Relaxed structures: F-43m BeTe(110) on I23 Bi12GeO20(110)

6 cells of BeTe(110) on 2 of Bi12GeO20(110), with [1-1-1] along [001]; the film is strained by +3.4% and +3.4% in the plane and −1.3% along its normal. The learned potential PET-MAD placed the film on the substrate, for up to three pairs of terminations. DFT then relaxed up to 6 Å on each side of the interface, with the rest of the substrate held and the rest of the film rigid, and the same atoms of each slab alone.

The interface (60 Be, 72 Bi, 6 Ge, 120 O and 60 Te atoms), relaxed in r2SCAN+rVV10:
318
Lattice="5.8386 8.257 0 -11.6771 8.257 0 0 0 53.76" pbc="T T F"
Bi -4.772 3.894 6.556
Bi -7.691 12.151 6.556
O -4.179 6.088 6.859
O -7.098 14.345 6.859
O -6.547 4.739 7.16
O 2.211 4.739 7.16
O -1.004 3.807 7.252
O -3.924 12.064 7.252
O -6.65 8.01 7.393
O 2.108 8.01 7.393
Bi -2.138 5.677 7.695
Bi -5.057 13.934 7.695
Bi -8.716 8.464 7.751
Bi 0.042 8.464 7.751
O -8.189 10.465 7.906
O 0.569 10.465 7.906
O -3.513 4.147 8.34
O -6.432 12.404 8.34
Bi -5.798 6.446 8.382
Bi 2.959 6.446 8.382
Bi 0.623 3.513 8.498
O -10.964 9.146 8.514
O -2.206 9.146 8.514
Bi -2.296 11.77 8.498
Bi -2.677 2.1 8.858
Bi -5.596 10.357 8.858
O 0.503 5.673 9.025
O -2.417 13.93 9.025
O -2.38 6.574 9.781
O -5.299 14.831 9.781
O -1.134 3.202 9.95
Ge -11.633 8.309 9.882
O -8.313 8.289 9.853
O -4.635 8.327 9.917
Ge -2.875 8.309 9.882
O 0.444 8.289 9.853
O 4.123 8.327 9.917
O -4.053 11.459 9.95
O -6.586 10.636 10.727
O 2.172 10.636 10.727
Bi -8.677 6.318 10.947
Bi 0.081 6.318 10.947
Bi -8.703 10.12 11.033
Bi 0.055 10.12 11.033
Bi -3.873 4.929 11.268
Bi -6.792 13.186 11.268
O -11.044 9.001 11.392
O -2.286 9.001 11.392
O -6.584 6.314 11.554
O 2.174 6.314 11.554
O 0.747 4.045 11.78
O -2.173 12.302 11.78
Bi -0.931 2.827 12.077
Bi -3.85 11.084 12.077
Bi -5.719 8.068 12.292
Bi 3.039 8.068 12.292
O -2.151 4.652 12.435
O -5.07 12.909 12.435
O -8.164 8.835 12.608
O 0.594 8.834 12.608
O -5.07 3.736 12.661
O -4.062 6.641 12.7
O 4.696 6.641 12.7
O -7.99 11.992 12.661
Bi -2.164 7.536 13.437
Bi -5.083 15.793 13.437
Bi 1.988 4.601 13.514
Bi -0.931 12.858 13.514
O -0.627 0.593 14.289
O 1.776 2.512 14.251
O -6.465 7.633 14.342
O 2.293 7.633 14.342
O -3.546 8.85 14.289
O -1.143 10.769 14.251
O -0.735 3.651 14.516
O -3.655 11.908 14.516
Bi -8.002 9.683 14.658
Bi 0.756 9.683 14.658
Bi -2.863 4.193 14.873
Bi -5.782 12.45 14.873
O -2.325 6.185 15.196
O -5.245 14.442 15.196
O -9.384 8.287 15.37
O -0.627 8.287 15.37
O -5.248 4.964 15.604
O 3.51 4.964 15.604
Bi 0.119 2.151 15.691
Bi -2.8 10.408 15.691
Bi -5.083 7.552 15.906
Bi 3.675 7.552 15.906
Bi -8.639 6.295 16.018
Bi 0.119 6.295 16.018
O -5.245 9.751 16.197
O 3.513 9.751 16.197
Ge -5.839 4.128 17.051
O -2.41 4.128 17.051
O 1.147 4.128 17.051
Ge 2.919 4.129 17.051
O -6.981 7.361 17.051
O 1.776 7.361 17.051
O -8.167 10.715 17.051
O 0.591 10.715 17.051
O -5.329 12.385 17.051
O -1.772 12.385 17.051
O -0.735 6.563 17.905
O -3.655 14.82 17.905
Bi -2.863 2.211 18.084
Bi -5.782 10.468 18.084
Bi -2.863 5.982 18.195
Bi -5.782 14.239 18.195
Bi -9.689 9.086 18.41
Bi -0.931 9.086 18.41
O -5.248 4.964 18.498
O 3.51 4.964 18.498
O -0.735 2.172 18.732
O -3.655 10.429 18.732
O -5.07 8.126 18.905
O 3.687 8.126 18.905
Bi -6.77 6.955 19.228
Bi 1.988 6.955 19.228
Bi 0.119 3.94 19.443
Bi -2.8 12.197 19.443
O -7.99 8.781 19.586
O 0.768 8.781 19.586
O -2.325 4.706 19.759
O -10.909 7.864 19.812
O -2.151 7.864 19.812
O -5.245 12.963 19.759
O 1.776 2.512 19.85
O -1.143 10.769 19.85
Bi -8.002 11.665 20.588
Bi 0.756 11.665 20.588
Bi -3.85 8.729 20.665
Bi 4.907 8.729 20.665
O -6.465 4.722 21.44
O 2.293 4.722 21.44
O -4.062 6.641 21.402
O 4.696 6.641 21.402
O -0.627 3.505 21.493
O -3.546 11.762 21.493
O -6.574 7.78 21.666
O 2.184 7.78 21.666
Bi -2.164 5.554 21.809
Bi -5.083 13.811 21.809
Bi -8.701 8.321 22.024
Bi 0.056 8.321 22.024
O -8.127 10.32 22.329
O 0.621 10.298 22.338
O 0.556 0.895 22.624
O -3.513 4.175 22.597
O -6.473 12.442 22.586
O -2.329 9.126 22.687
Bi -5.727 6.251 22.834
Bi 3.044 6.28 22.835
Bi 0.748 3.421 23.077
Bi -5.696 10.478 23.093
Bi -2.166 11.771 23.074
Bi -2.765 2.172 23.24
O -2.44 13.937 23.304
O 0.591 5.583 23.46
Ge 0.02 0.086 24.091
O -2.172 6.674 24.139
O -8.357 8.324 24.149
O -5.165 14.964 24.093
O -4.577 8.209 24.226
O 0.483 8.213 24.202
Ge -2.791 8.324 24.177
O 4.111 8.281 24.221
O -4.057 11.482 24.161
O -1.072 3.122 24.35
O -6.392 10.356 25.059
O 2.201 10.577 25.127
Bi -0.14 6.446 25.226
Bi -8.875 6.472 25.186
Bi -0.036 10.155 25.348
Bi -8.507 10.139 25.386
O -6.633 6.616 25.537
O -10.941 9.198 25.462
O -2.293 9.197 25.595
O -2.069 12.364 25.881
Bi -6.616 13.701 25.901
Bi -3.399 4.641 26.056
Bi -5.411 8.162 26.238
O 0.754 3.914 26.265
O 2.072 6.407 26.253
Bi -3.8 11.263 26.316
Bi -0.617 2.352 26.467
O -5.253 3.773 26.598
O -4.777 13.102 26.563
O -7.997 12.161 26.695
Bi 2.594 8.414 26.786
O -4.444 6.363 26.943
O 0.566 8.883 26.89
O -8.023 8.816 26.978
Bi -6.555 5.23 27.343
Bi 2.079 4.762 27.648
O -6.816 14.921 27.578
O -2.311 3.8 27.692
Be -8.306 9.188 28.392
Be -6.4 15.287 28.959
Be -2.342 4.263 29.142
Te -10.69 9.304 29.117
Te -0.944 6.377 29.314
Te -6.529 10.639 29.292
Te -2.748 11.684 29.518
Te 2.88 7.699 29.691
Te -4.747 4.751 29.783
Be -4.384 9.993 30.021
Be 1.227 5.992 30.143
Be -0.476 11.307 30.128
Te -5.699 13.95 31.195
Be 0.572 2.139 31.303
Te -1.81 2.864 31.298
Te -7.694 7.006 31.256
Be -7.079 11.878 31.338
Te 2.079 4.175 31.433
Be -1.379 7.591 31.402
Be -3.287 13.293 31.407
Be -5.388 6.278 31.533
Te -3.794 8.235 31.454
Be 2.53 9.188 31.561
Te 0.096 9.598 31.564
Be -2.323 4.209 33.329
Be -8.155 8.329 33.273
Te -10.577 9.037 33.306
Te -6.699 10.434 33.328
Be -6.168 15.243 33.285
Te -4.756 4.881 33.442
Be 1.57 5.623 33.397
Te -0.863 6.241 33.379
Te 3.069 7.649 33.395
Be -4.289 9.761 33.385
Be -0.43 11.146 33.433
Te -2.838 11.808 33.362
Be 0.595 2.175 35.327
Te -1.832 2.841 35.325
Te 2.06 4.217 35.325
Be -5.244 6.304 35.327
Te -7.671 6.969 35.325
Be -1.352 7.68 35.327
Te -3.779 8.346 35.325
Be 2.541 9.056 35.327
Te 0.114 9.722 35.325
Be -7.19 11.809 35.327
Be -3.298 13.185 35.327
Te -5.725 13.85 35.325
Be -2.325 4.24 37.297
Te -4.752 4.905 37.295
Be 1.567 5.616 37.297
Te -0.859 6.281 37.295
Te 3.033 7.657 37.295
Be -8.163 8.368 37.297
Te -10.59 9.034 37.295
Be -4.271 9.744 37.297
Te -6.698 10.41 37.295
Be -0.379 11.12 37.297
Te -2.805 11.786 37.295
Be -6.217 15.249 37.297
Be 0.595 2.175 39.267
Te -1.832 2.841 39.265
Te 2.06 4.217 39.265
Be -5.244 6.304 39.267
Te -7.671 6.969 39.265
Be -1.352 7.68 39.267
Te -3.779 8.346 39.265
Be 2.541 9.056 39.267
Te 0.114 9.722 39.265
Be -7.19 11.809 39.267
Be -3.298 13.185 39.267
Te -5.725 13.85 39.265
Be -2.325 4.24 41.237
Te -4.752 4.905 41.236
Be 1.567 5.616 41.237
Te -0.859 6.281 41.236
Te 3.033 7.657 41.236
Be -8.163 8.368 41.237
Te -10.59 9.034 41.236
Be -4.271 9.744 41.237
Te -6.698 10.41 41.236
Be -0.379 11.12 41.237
Te -2.805 11.786 41.236
Be -6.217 15.249 41.237
Be 0.588 2.185 43.187
Te -1.836 2.849 43.198
Te 2.056 4.225 43.198
Be -5.251 6.313 43.187
Te -7.675 6.978 43.198
Be -1.358 7.689 43.187
Te -3.783 8.354 43.198
Be 2.534 9.066 43.187
Te 0.11 9.73 43.198
Be -7.197 11.818 43.187
Be -3.305 13.194 43.187
Te -5.729 13.858 43.198
Be -2.326 4.23 45.209
Te -4.748 4.89 45.159
Be 1.566 5.606 45.209
Te -0.856 6.267 45.159
Te 3.037 7.643 45.159
Be -8.165 8.358 45.209
Te -10.587 9.019 45.159
Be -4.272 9.735 45.209
Te -6.694 10.395 45.159
Be -0.38 11.111 45.209
Te -2.802 11.771 45.159
Be -6.219 15.239 45.209
Be 0.457 2.559 46.617
Be -5.382 6.687 46.617
Be -1.489 8.063 46.617
Be 2.403 9.44 46.617
Be -7.328 12.192 46.617
Be -3.435 13.568 46.617
Te -1.855 2.908 47.216
Te 2.038 4.284 47.216
Te -7.694 7.036 47.216
Te -3.801 8.412 47.216
Te 0.091 9.788 47.216
Te -5.747 13.917 47.216

The strained slab of F-43m BeTe(110) alone (60 Be and 60 Te atoms), relaxed in r2SCAN+rVV10:
120
Lattice="5.8386 8.257 0 -11.6771 8.257 0 0 0 32" pbc="T T F"
Te -4.752 4.965 7.064
Te -0.86 6.341 7.064
Te 3.031 7.717 7.064
Te -10.591 9.094 7.063
Te -6.701 10.469 7.063
Te -2.806 11.846 7.064
Be -2.441 4.617 7.669
Be 1.451 5.992 7.668
Be -8.28 8.745 7.668
Be -4.388 10.123 7.671
Be -0.495 11.498 7.669
Be -6.334 15.627 7.67
Be 0.62 2.161 9.072
Te -1.804 2.822 9.12
Te 2.088 4.198 9.119
Be -5.219 6.289 9.072
Te -7.643 6.95 9.119
Be -1.326 7.665 9.072
Te -3.75 8.326 9.12
Be 2.566 9.041 9.072
Te 0.142 9.702 9.12
Be -7.165 11.794 9.072
Be -3.273 13.17 9.072
Te -5.697 13.831 9.12
Be -2.305 4.237 11.095
Te -4.73 4.904 11.083
Be 1.588 5.613 11.095
Te -0.837 6.28 11.083
Te 3.055 7.656 11.083
Be -8.143 8.366 11.095
Te -10.569 9.033 11.082
Be -4.251 9.742 11.095
Te -6.676 10.408 11.083
Be -0.358 11.118 11.095
Te -2.784 11.785 11.083
Be -6.197 15.247 11.095
Be 0.62 2.163 13.047
Te -1.807 2.829 13.046
Te 2.085 4.205 13.046
Be -5.219 6.292 13.047
Te -7.646 6.957 13.046
Be -1.327 7.668 13.047
Te -3.753 8.333 13.046
Be 2.566 9.044 13.047
Te 0.139 9.709 13.046
Be -7.165 11.796 13.047
Be -3.273 13.173 13.047
Te -5.7 13.838 13.046
Be -2.3 4.228 15.017
Te -4.726 4.893 15.016
Be 1.593 5.604 15.017
Te -0.834 6.269 15.016
Te 3.058 7.645 15.016
Be -8.138 8.356 15.017
Te -10.565 9.021 15.016
Be -4.246 9.732 15.017
Te -6.673 10.398 15.016
Be -0.353 11.108 15.017
Te -2.78 11.774 15.016
Be -6.192 15.237 15.017
Be 0.62 2.163 16.987
Te -1.807 2.829 16.986
Te 2.085 4.205 16.986
Be -5.219 6.292 16.987
Te -7.646 6.957 16.986
Be -1.327 7.668 16.987
Te -3.753 8.333 16.986
Be 2.566 9.044 16.987
Te 0.139 9.709 16.986
Be -7.165 11.796 16.987
Be -3.273 13.173 16.987
Te -5.7 13.838 16.986
Be -2.3 4.228 18.957
Te -4.726 4.893 18.956
Be 1.593 5.604 18.957
Te -0.834 6.269 18.956
Te 3.058 7.645 18.956
Be -8.138 8.356 18.957
Te -10.565 9.021 18.956
Be -4.246 9.732 18.957
Te -6.673 10.398 18.956
Be -0.353 11.108 18.957
Te -2.78 11.774 18.956
Be -6.192 15.237 18.957
Be 0.613 2.173 20.907
Te -1.811 2.837 20.918
Te 2.081 4.213 20.918
Be -5.226 6.301 20.907
Te -7.65 6.965 20.918
Be -1.333 7.677 20.907
Te -3.757 8.341 20.918
Be 2.559 9.053 20.907
Te 0.135 9.718 20.918
Be -7.172 11.806 20.907
Be -3.279 13.182 20.907
Te -5.704 13.846 20.918
Be -2.301 4.218 22.93
Te -4.723 4.878 22.88
Be 1.591 5.594 22.93
Te -0.831 6.254 22.88
Te 3.062 7.631 22.88
Be -8.14 8.346 22.93
Te -10.562 9.007 22.88
Be -4.247 9.722 22.93
Te -6.669 10.383 22.88
Be -0.355 11.098 22.93
Te -2.777 11.759 22.88
Be -6.194 15.227 22.93
Be 0.482 2.547 24.338
Be -5.356 6.675 24.338
Be -1.464 8.051 24.338
Be 2.428 9.427 24.338
Be -7.303 12.18 24.338
Be -3.41 13.556 24.338
Te -1.83 2.895 24.937
Te 2.063 4.271 24.937
Te -7.668 7.024 24.937
Te -3.776 8.4 24.937
Te 0.116 9.776 24.937
Te -5.722 13.905 24.937
